Relaxed crystal structures

CsNaAg2Te2 (C2/m), relaxed in r2SCAN+rVV10:
{"group": "C2/m", "cell": {"a": 18.509, "b": 4.603, "c": 9.583, "beta": 113.11}, "sites": [["Cs", "4i", 0.8603, 0, 0.9566], ["Na", "4i", 0.3174, 0, 0.5512], ["Ag", "4i", 0.9555, 0, 0.5981], ["Ag", "4i", 0.4212, 0, 0.3787], ["Te", "4i", 0.4825, 0, 0.7814], ["Te", "4i", 0.814, 0, 0.3227]]}

Cs2SnTe2Se (C2/m), relaxed in r2SCAN+rVV10:
{"group": "C2/m", "cell": {"a": 15.243, "b": 7.713, "c": 11.091, "beta": 125.49}, "sites": [["Cs", "4i", 0.0899, 0, 0.3529], ["Cs", "4i", 0.283, 0, 0.1623], ["Sn", "4i", 0.3858, 0, 0.8133], ["Te", "4i", 0.1889, 0, 0.7566], ["Te", "4i", 0.4043, 0, 0.5868], ["Se", "4g", 0, 0.2487, 0]]}

CsKAg2Te2 (P-3m1), relaxed in r2SCAN+rVV10:
{"group": "P-3m1", "cell": {"a": 4.797, "c": 10.108}, "sites": [["Cs", "1a", 0, 0, 0], ["K", "1b", 0, 0, 0.5], ["Ag", "2d", "1/3", "2/3", 0.2751], ["Te", "2d", "1/3", "2/3", 0.7287]]}

CuGa2AsTe2 (Cmc21), relaxed in r2SCAN+rVV10:
{"group": "Cmc2_1", "cell": {"a": 12.393, "b": 7.192, "c": 6.916}, "sites": [["Ga", "8b", 0.1486, 0.185, 0], ["Cu", "4a", 0, 0.3498, 0.5395], ["Te", "8b", 0.1616, 0.1712, 0.3899], ["As", "4a", 0, 0.3597, 0.8787]]}
